Relaxed structures: amorphous In44Zn30Hf20Sn6 oxide

A learned potential made each cell by melting and quenching, and DFT then relaxed it at 0 K.

A cell of the glass, with its volume free (Hf8In18O59Sn2Zn12), relaxed in r2SCAN+rVV10:
99
Lattice="10.8524 0 0 0 10.8524 0 0 0 10.8524" pbc="T T T"
O 8.668 7.535 0.005
O 2.077 10.433 0.048
In 3.73 0.813 0.106
O 2.961 7.498 0.45
O 0.142 8.642 0.355
In 9.782 3.89 0.528
O 7.155 0.902 0.772
Zn 10.261 6.984 1.013
O 4.921 10.044 1.03
In 2.188 5.686 1.249
O 10.789 0.715 1.251
O 4.153 5.14 1.267
Zn 4.556 3.308 1.428
In 7.223 7.523 1.527
O 0.179 5.274 1.631
Zn 0.938 9.948 1.718
O 3.173 1.985 1.904
Hf 8.849 0.758 1.971
O 9.041 2.769 2.112
In 3.822 8.546 2.148
O 7.997 9.456 2.171
O 8.306 5.847 2.274
Zn 6.195 10.498 2.53
Zn 7.676 4.012 2.804
O 5.577 7.399 2.775
O 5.81 3.656 2.892
O 10.637 7.681 3.024
O 2.847 6.739 3.092
O 2.117 9.488 3.197
In 4.638 5.496 3.326
O 6.957 1.166 3.462
In 2.114 2.437 3.628
In 9.962 5.739 3.559
O 9.536 0.216 3.821
O 4.876 9.718 3.788
Zn 1.493 7.737 4.136
In 9.385 8.955 4.131
O 0.604 4.303 4.182
In 5.239 2.275 4.347
O 3.484 3.943 4.341
O 8.62 4.321 4.64
O 3.444 1.319 4.919
O 5.951 5.759 4.936
In 5.785 8.094 4.87
In 3.201 10.08 4.979
O 7.574 9.36 5.118
In 7.993 0.718 5.251
O 9.105 6.884 5.268
O 0.983 2.069 5.397
Zn 2.165 4.708 5.523
Sn 10.264 3.43 5.561
O 0.213 8.921 5.6
O 1.69 6.537 5.749
O 3.938 8.267 5.913
O 6.393 1.987 6.001
Hf 7.591 5.661 6.046
O 8.998 2.242 6.363
O 6.703 7.404 6.714
In 10.693 7.113 6.771
O 10.268 4.909 6.934
Zn 0.093 10.269 6.948
O 5.875 10.294 7
O 2.665 10.608 6.972
Hf 2.196 1.723 7.084
O 8.898 10.605 7.072
In 3.139 6.883 7.3
Hf 7.538 9.098 7.303
O 2.008 3.856 7.435
O 4.114 2.485 7.553
Sn 5.704 1.331 7.746
O 0.369 1.185 7.836
O 7.506 5.117 7.924
Zn 4.207 9.717 7.876
O 9.181 7.926 8.065
In 9.124 1.605 8.332
O 1.221 6.846 8.425
O 4.132 5.5 8.564
O 7.185 1.98 8.83
In 0.503 4.722 8.771
O 3.684 8.214 8.85
O 0.428 9.725 8.863
Hf 3.468 3.715 9.152
O 4.881 0.216 9.279
O 2.329 1.822 9.349
O 7.431 9.385 9.298
Hf 7.852 5.83 9.712
Hf 9.456 9.068 9.749
O 10.468 2.74 9.766
In 1.824 8.471 9.823
O 9.43 0.234 9.989
Hf 0.606 0.791 9.999
O 9.879 5.515 9.975
Zn 4.469 6.782 10.115
O 2.001 4.516 10.281
O 4.781 2.747 10.438
Zn 6.355 10.364 10.477
O 6.275 6.762 10.596
Zn 6.798 2.528 10.653
O 7.698 4.183 10.819

A cell of the glass, with its volume free (Hf8In18O61Sn3Zn12), relaxed in r2SCAN+rVV10:
102
Lattice="10.8394 0 0 0 10.8394 0 0 0 10.8394" pbc="T T T"
O 8.112 6.498 0.04
O 10.105 8.617 0.073
Hf 4.004 4.351 0.358
O 10.787 5.897 0.394
O 4.631 8.516 0.367
O 7.388 9.034 0.811
Zn 2.974 1.334 0.857
Sn 0.689 4.07 0.893
O 2.233 7.69 1.22
O 4.766 0.381 1.305
O 9.892 0.636 1.292
In 6.252 7.295 1.332
Sn 0.219 7.61 1.514
O 1.904 10.63 1.496
Hf 8.433 2.098 1.589
O 5.057 5.538 1.617
Zn 8.85 5.616 1.712
O 4.009 2.767 1.815
O 2.314 4.895 1.846
O 9.648 3.845 1.969
O 1.326 2.517 2.06
In 3.646 9.437 2.078
Zn 8.633 9.772 2.189
O 7.314 0.599 2.43
Zn 3.412 6.55 2.415
O 6.841 3.103 2.495
O 10.532 9.232 2.635
In 0.518 0.693 2.918
O 7.396 6.224 2.852
Hf 5.496 1.53 2.969
O 10.257 6.518 2.974
O 5.021 7.945 2.974
Hf 2.785 3.498 3.386
In 5.964 4.797 3.55
O 9.593 1.794 3.693
O 4.493 10.561 3.771
Zn 10.047 3.669 3.936
O 2.387 8.493 3.949
O 3.701 5.39 3.987
O 8.051 9.462 4.126
O 4.648 3.059 4.229
O 2.56 1.542 4.319
Zn 8.802 6.75 4.252
Zn 0.425 8.648 4.352
In 6.017 9.035 4.5
In 8.262 0.639 4.746
O 1.18 3.861 4.711
O 0.833 10.592 4.76
O 6.354 1.28 4.891
Hf 2.923 10.29 5.113
O 9.321 4.938 5.216
In 3.342 6.941 5.29
O 6.602 4.513 5.53
O 7.462 7.227 5.58
O 4.309 8.686 5.729
O 10.362 7.949 5.855
In 2.327 2.528 6.168
In 5.711 2.82 6.179
In 0.239 5.162 6.215
O 1.726 6.526 6.48
O 9.125 0.093 6.565
O 3.887 0.376 6.646
In 8.541 8.798 6.555
O 6.573 9.544 6.569
Zn 0.175 10.833 6.625
In 7.827 5.568 6.842
O 4.47 6.132 6.948
O 1.77 9.424 6.88
O 1.486 1.145 7.414
O 3.947 3.214 7.356
Zn 5.825 0.172 7.469
In 5.489 7.872 7.459
O 1.316 3.905 7.551
O 6.871 1.809 7.701
O 10.052 6.155 7.824
Hf 0.639 7.903 7.75
In 2.983 5.234 8.127
O 7.342 7.34 8.312
Zn 8.522 0.725 8.438
O 9.751 8.802 8.356
Hf 2.921 10.506 8.38
O 7.985 4.339 8.489
O 3.952 8.707 8.553
Zn 4.103 2.169 9.032
In 0.811 2.418 9.026
O 1.694 6.736 9.048
O 4.786 0.342 9.15
O 10.308 0.79 9.154
O 7.468 10.075 9.229
Zn 6.959 2.988 9.325
O 1.644 9.293 9.545
In 9.447 5.275 9.606
O 2.413 1.153 9.818
Hf 8.352 8.352 9.811
O 4.019 5.946 9.925
O 5.193 3.338 10.041
Sn 3.084 7.754 10.118
O 10.28 3.433 10.251
O 2.205 3.773 10.282
O 7.514 1.712 10.702
In 0.286 10.483 10.692
In 6.199 10.734 10.753

A cell of the glass, with its volume free (Hf8In18O59Sn2Zn12), relaxed in r2SCAN+rVV10:
99
Lattice="10.8153 0 0 0 10.8153 0 0 0 10.8153" pbc="T T T"
O 10.247 2.578 0.095
O 7.671 5.034 0.068
O 2.095 2.257 0.21
Zn 1.005 6.476 0.283
O 9.103 7.916 0.262
In 4.211 6.613 0.423
Hf 5.777 9.53 0.389
O 1.489 10.386 0.687
O 2.6 5.457 0.834
O 7.602 2.454 0.889
Hf 6.202 3.881 1.039
Zn 7.637 6.833 1.048
O 3.904 8.611 0.963
In 10.37 9.338 0.972
In 3.83 1.626 1.235
In 9.532 4.319 1.28
O 9.589 0.396 1.412
Hf 0.61 1.489 1.454
O 5.649 5.828 1.749
O 0.911 7.865 1.754
O 6.731 10.726 1.822
O 4.384 3.4 2.105
O 6.444 8.18 2.084
O 0.327 5.024 2.543
O 8.607 5.85 2.582
In 2.476 9.174 2.553
O 9.934 2.608 2.723
In 2.497 4.544 2.656
O 3.658 0.212 2.78
In 8.042 1.661 2.764
O 1.758 2.512 2.885
O 6.876 3.493 3.078
O 9.466 8.889 3.103
Sn 7.557 9.472 3.161
In 10.392 6.881 3.277
O 1.034 10.791 3.34
Hf 5.463 6.987 3.538
O 3.769 8.057 3.811
Zn 5.164 3.773 3.944
O 4.068 5.485 3.878
Zn 7.981 4.818 4.179
O 7.854 0.276 4.304
Hf 2.59 1.095 4.252
In 0.092 3.518 4.374
Zn 10.728 9.761 4.478
O 0.934 7.898 4.619
O 1.675 4.893 4.718
O 6.679 8.561 4.734
O 4.014 2.515 4.858
O 6.457 5.864 4.918
In 2.738 6.767 5.212
O 9.022 3.573 5.251
O 9.339 6.71 5.294
O 1.391 2.285 5.625
O 2.912 10.771 5.823
Zn 2.73 3.76 5.912
Zn 7.59 7.151 6.053
In 7.222 10.342 6.193
O 6.428 3.181 6.306
Zn 4.981 1.895 6.389
O 10.352 9.584 6.356
Hf 10.565 7.609 6.554
Zn 5.705 4.939 6.654
O 8.654 0.894 6.822
O 3.797 5.075 6.754
O 3.96 7.668 6.949
Sn 8.275 2.824 7.029
O 1.412 6.649 6.966
O 5.465 0.166 7.103
Zn 3.841 9.61 7.1
In 2.068 1.179 7.412
O 7.318 8.682 7.432
O 7.006 5.986 7.681
Zn 10.188 0.115 7.758
O 9.46 4.121 7.991
O 3.831 2.117 8.083
O 0.31 1.744 8.233
Hf 2.838 6.175 8.281
O 9.57 7.333 8.261
In 5.685 7.537 8.347
O 2.158 10.139 8.328
O 2.052 4.425 8.831
O 7.471 2.285 8.856
In 5.618 1.225 9.088
In 8.63 5.651 9.106
In 0.246 3.542 9.249
O 4.602 9.103 9.231
O 4.583 5.97 9.34
In 8.383 8.833 9.297
O 9.781 10.341 9.579
Zn 3.319 3.284 9.691
O 2.182 7.543 9.76
O 7.003 10.565 9.913
Hf 2.771 9.498 10.046
In 8.615 1.191 10.336
O 6.599 7.842 10.291
O 10.433 5.306 10.392
O 5.067 2.899 10.466
O 4.343 0.199 10.662

A cell of the glass, with its volume free (Hf8In18O61Sn3Zn12), relaxed in r2SCAN+rVV10:
102
Lattice="11.0014 0 0 0 11.0014 0 0 0 11.0014" pbc="T T T"
O 2.794 3.845 0.015
O 10.368 8.898 0.177
O 1.25 0.824 0.266
O 2.384 8.596 0.429
Zn 5.587 1.069 0.475
O 8.954 4.463 0.502
O 1.16 6.108 0.562
Zn 6.267 6.982 0.884
O 9.611 0.942 1.023
O 4.234 10.362 1.213
In 3.066 6.689 1.276
O 7.078 8.732 1.287
In 10.897 7.394 1.524
O 4.873 2.742 1.573
O 6.384 5.325 1.864
Sn 0.294 1.272 2.024
O 6.392 0.377 2.125
In 2.989 3.409 2.263
O 9.112 6.808 2.253
In 2.535 9.592 2.341
Hf 8.294 4.806 2.358
O 4.71 7.683 2.378
O 1.017 3.02 2.549
Sn 5.649 9.549 2.553
In 8.311 0.871 2.785
O 7.59 2.963 2.799
O 3.342 5.347 2.834
Zn 8.338 8.401 2.949
O 1.275 7.842 3.082
O 1.217 10.889 3.108
O 9.321 9.985 3.197
In 5.749 2.169 3.502
In 5.221 5.807 3.636
O 10.128 1.517 3.725
O 4.084 10.044 3.847
O 9.666 4.573 3.86
O 3.744 2.368 3.955
O 6.785 8.835 4.084
O 7.382 5.917 4.301
Zn 10.967 3.204 4.369
O 6.957 0.861 4.586
In 10.579 10.625 4.693
In 0.609 7.193 4.94
Zn 2.455 1.655 5.105
O 4.784 4.845 5.452
Hf 8.71 4.79 5.624
O 1.385 3.273 5.708
In 6.9 7.526 5.682
O 1.051 0.529 5.81
O 7.095 3.49 5.777
Sn 4.458 9.877 5.77
O 10.801 8.854 5.905
O 4.879 7.895 6.002
O 9.626 2.975 6.116
O 10.252 6.072 6.084
In 7.97 1.558 6.206
O 2.109 6.405 6.166
In 2.92 4.394 6.44
O 3.622 0.639 6.463
O 9.277 10.985 6.512
O 2.755 9.186 6.757
O 7.272 5.835 6.949
O 5.835 10.496 7.053
Hf 5.881 4.197 7.193
O 7.863 8.398 7.347
O 4.286 2.968 7.419
Hf 3.392 7.369 7.488
Hf 1.81 10.883 7.494
Hf 9.662 9.339 7.551
In 10.943 3.043 7.695
Zn 0.449 6.215 7.698
O 4.423 5.652 7.884
O 6.804 1.969 7.959
Hf 4.905 1.106 8.098
O 1.337 4.55 8.24
O 1.361 1.691 8.385
O 9.264 4.551 8.379
Zn 6.454 9.238 8.483
In 8.475 6.458 8.579
O 10.244 7.536 8.569
O 0.368 10.013 8.664
O 1.986 7.168 8.922
O 4.713 8.265 8.884
O 3.236 0.017 9.022
O 9.679 2.027 9.247
O 6.536 4.499 9.323
Zn 5.543 6.468 9.319
O 8.71 10.193 9.353
Zn 7.553 0.753 9.457
O 5.842 10.713 9.715
Hf 8.362 3.465 9.949
Zn 0.753 8.3 9.887
O 4.582 2.065 9.952
Zn 1.778 5.222 9.988
O 7.26 7.365 9.987
In 2.499 1.993 10.078
In 10.441 0.26 10.204
In 3.977 9.576 10.322
O 7.196 2.115 10.798
In 5.109 3.958 10.906
Zn 8.405 8.86 10.854
O 4.618 6.054 10.97

A cell of the glass, with its volume free (Hf9In18O62Sn2Zn13), relaxed in r2SCAN+rVV10:
104
Lattice="11.0204 0 0 0 11.0204 0 0 0 11.0204" pbc="T T T"
O 6.152 5.413 0.052
O 7.651 7.869 0.058
O 1.459 9.102 0.092
O 4.737 8.344 0.183
Hf 10.447 4.429 0.454
O 2.004 1.933 0.64
O 1.032 5.594 0.692
O 6.469 10.605 0.69
O 4.994 2.879 0.86
O 3.288 10.704 0.938
In 0.272 7.592 0.975
Hf 1.182 10.922 1.201
O 8.913 0.883 1.545
O 7.831 3.649 1.503
Zn 2.636 4.855 1.64
Hf 6.041 4.361 1.757
O 9.747 6.204 1.8
In 3.618 1.747 1.905
O 10.794 9.584 1.939
In 4.892 9.738 1.946
O 10.622 3.197 1.973
In 7.89 7.268 2.014
Zn 7.822 10.674 2.586
Hf 8.947 2.497 2.738
O 6.746 8.99 2.927
O 2.771 3.365 3.026
O 3.74 5.941 2.969
O 6.499 6.043 2.956
O 1.631 0.619 3.054
O 0.735 7.355 3.117
O 4.551 0.47 3.331
O 3.765 8.748 3.469
O 5.55 3.518 3.629
O 7.391 1.318 3.707
Zn 5.147 7.257 3.746
Hf 10.312 5.998 3.86
Zn 2.473 7.287 3.854
O 8.812 4.549 3.988
O 8.951 7.591 3.978
In 10.715 9.161 3.98
In 1.192 2.453 4.183
Zn 5.621 1.694 4.433
O 0.563 4.531 4.383
O 8.988 10.229 4.419
In 2.947 10.54 4.437
O 10.094 2.039 4.481
In 3.925 4.589 4.583
Zn 7 4.505 4.667
In 7.499 8.775 4.973
O 1.174 9.581 5.351
In 8.449 0.97 5.518
Zn 9.505 3.675 5.602
O 2.834 6.526 5.636
O 5.818 7.688 5.604
O 2.136 1.114 5.706
O 10.975 6.701 5.708
O 2.58 3.757 5.889
O 7.715 2.962 5.992
O 5.604 4.846 5.993
Hf 1.191 5.168 6.336
O 5.014 1.692 6.362
O 3.684 9.994 6.359
O 7.131 10.313 6.381
Zn 3.166 2.312 7.003
O 10.64 4.031 7.033
In 3.622 7.961 7.033
Zn 6.138 3.196 7.092
Hf 1.53 10.73 7.174
In 6.208 6.452 7.274
In 5.318 10.915 7.434
O 9.029 0.92 7.494
O 9.188 8.001 7.546
In 0.233 7.773 7.651
O 10.764 9.955 7.828
O 0.76 1.5 7.913
Hf 8.575 10 7.965
O 1.344 6.015 8.138
O 2.028 8.795 8.114
In 10.049 2.549 8.346
O 7.756 5.6 8.25
O 4.489 6.621 8.395
O 7.099 8.297 8.578
O 2.952 3.101 8.813
O 4.761 9.406 8.778
O 2.744 0.264 8.862
O 5.925 3.156 8.955
O 6.835 11.007 9
Hf 8.647 7.122 9.409
Zn 1.917 4.984 9.616
Sn 1.656 1.825 9.714
In 7.419 4.214 9.841
O 0.405 3.534 9.906
O 10.538 7.695 9.921
Zn 10.843 9.74 9.875
O 8.897 10.014 9.938
O 8.793 2.614 10.012
In 3.135 9.518 10.013
Zn 4.408 3.471 10.076
Sn 6.319 9.256 10.162
O 9.09 5.374 10.376
Zn 4.656 6.502 10.364
O 0.245 0.507 10.537
In 8.032 0.796 10.671
O 3.42 5.052 10.833

A cell of the glass, with its volume free (Hf8In18O61Sn3Zn12), relaxed in r2SCAN+rVV10:
102
Lattice="10.929 0 0 0 10.929 0 0 0 10.929" pbc="T T T"
O 7.893 1.704 0.037
O 10.243 0.394 0.078
Hf 3.759 5.156 0.055
O 4.971 3.512 0.255
O 10.777 3.55 0.266
O 2.064 6.264 0.494
O 6.265 8.761 0.688
O 3.455 9.595 0.702
O 5.362 6.281 0.8
O 0.827 8.914 0.801
O 2.456 1.175 1.029
Zn 6.51 4.668 0.998
O 5.561 1.073 1.232
In 0.45 1.789 1.244
Sn 9.88 9.847 1.514
Zn 5.168 10.156 1.471
In 9.411 4.493 1.688
Sn 0.643 7.067 1.733
In 4.059 2.431 1.986
O 3.119 4.372 1.951
Zn 2.051 10.226 2.065
Hf 7.371 1.608 2.164
In 6.351 7.527 2.354
O 8.194 10.643 2.351
O 7.844 5.792 2.455
O 0.151 0.107 2.621
O 9.178 2.543 2.566
O 6.352 3.39 2.56
O 10.143 8.15 2.677
O 10.849 5.49 2.834
O 2.197 7.384 3.009
Zn 3.514 5.923 3.179
O 0.996 2.471 3.339
O 5.545 9.584 3.324
Zn 1.405 4.306 3.416
O 5.279 6.361 3.781
O 7.624 8.154 3.851
O 2.44 10.2 3.938
O 3.956 1.647 3.952
In 9.225 6.86 4.043
O 6.782 1.093 4.084
In 6.729 4.79 4.108
In 10.212 1.464 4.191
Hf 7.478 10.095 4.321
Zn 2.145 1.285 4.508
Zn 2.176 8.36 4.638
O 2.625 5.05 4.673
In 4.327 10.379 4.774
O 8.611 5.108 4.992
O 9.277 10.696 4.959
Zn 5.45 2.103 5.237
Zn 5.125 7.15 5.595
O 5.896 3.854 5.714
O 0.842 0.654 5.824
O 9.594 7.99 5.822
O 3.849 8.558 5.85
O 9.918 2.612 5.909
O 0.255 5.342 5.986
O 6.749 9.684 6.213
In 10.693 9.832 6.221
O 6.727 6.612 6.448
O 1.353 8.405 6.42
O 4.7 0.665 6.455
Hf 9.518 4.35 6.595
Hf 2.189 4.979 6.559
O 2.273 3.02 6.754
O 3.858 6.105 6.97
Zn 10.919 7.01 6.958
In 7.963 8.091 7.243
In 0.448 1.931 7.469
In 6.139 4.909 7.553
Hf 3.003 7.857 7.757
Sn 5.741 10.524 7.836
O 8.148 4.254 8.099
O 1.516 6.361 8.17
O 9.824 9.69 8.152
O 10.765 3.926 8.343
In 3.446 2.458 8.398
O 9.491 6.961 8.362
O 5.304 3.299 8.511
O 4.56 8.995 8.493
O 7.095 0.808 8.64
O 9.697 1.392 8.579
O 1.788 1.301 8.921
O 7.083 9.16 8.889
O 6.63 6.315 9.201
O 1.817 8.948 9.202
O 4.475 0.686 9.29
Hf 8.753 10.824 9.521
O 2.713 4.147 9.586
Zn 8.479 5.88 9.572
In 9.159 3.029 9.695
O 3.873 6.915 9.655
In 10.69 8.302 9.665
In 0.827 5.051 9.834
Hf 5.712 7.858 9.926
In 5.983 1.991 10.073
In 2.66 10.845 10.113
Zn 2.686 8.04 10.822
O 9.053 9.09 10.758
O 8.178 4.509 10.909
O 10.479 6.457 10.895
